Relaxed structures from a DFT study of gaseous MoCp(allyl)(CO); name: (allyl)(carbonyl)(cyclopentadienyl)molybdenum

They can include metastable forms and fragments. An ion may have rearranged or come apart. Learned potentials proposed many of the starting structures.

The cation of MoCp(allyl)(CO) (9 C, 10 H, 1 Mo and 1 O atoms, charge +1, doublet), relaxed in ωB97X-D3(BJ):
21
pbc="F F F"
Mo -0.362 -0.179 -0.074
C 0.474 -0.191 -2.217
C 0.209 1.169 -1.918
C 0.988 1.542 -0.793
C 1.747 0.398 -0.376
C 1.438 -0.677 -1.266
H 0.05 -0.751 -3.051
H -0.501 1.81 -2.444
H 1.024 2.535 -0.347
H 2.473 0.367 0.436
H 1.893 -1.667 -1.257
C -1.081 -1.129 1.826
C -0.406 0.068 2.171
C -0.838 1.26 1.559
H -2.176 -1.083 1.705
H -0.703 -2.093 2.177
H 0.557 0.035 2.691
H -1.906 1.358 1.288
H -0.321 2.203 1.74
C -1.094 -1.986 -0.739
O -1.464 -2.99 -1.11

The anion of MoCp(allyl)(CO) (9 C, 10 H, 1 Mo and 1 O atoms, charge -1, doublet), relaxed in ωB97X-D3(BJ):
21
pbc="F F F"
Mo 0.055 -0.211 0.329
C 0.706 0.404 -1.897
C 1.444 -0.747 -1.478
C 2.268 -0.372 -0.376
C 2.02 1.012 -0.095
C 1.046 1.473 -1.024
H -0.023 0.442 -2.706
H 1.404 -1.734 -1.94
H 2.978 -1.014 0.145
H 2.492 1.604 0.689
H 0.621 2.477 -1.051
C -1.826 -1.321 -0.142
C -2.001 -0.444 0.981
C -1.791 0.964 0.748
H -1.907 -2.402 0.033
H -2.201 -0.999 -1.125
H -2.213 -0.834 1.982
H -2.195 1.398 -0.181
H -1.872 1.633 1.614
C 0.378 -0.567 2.175
O 0.618 -0.763 3.318
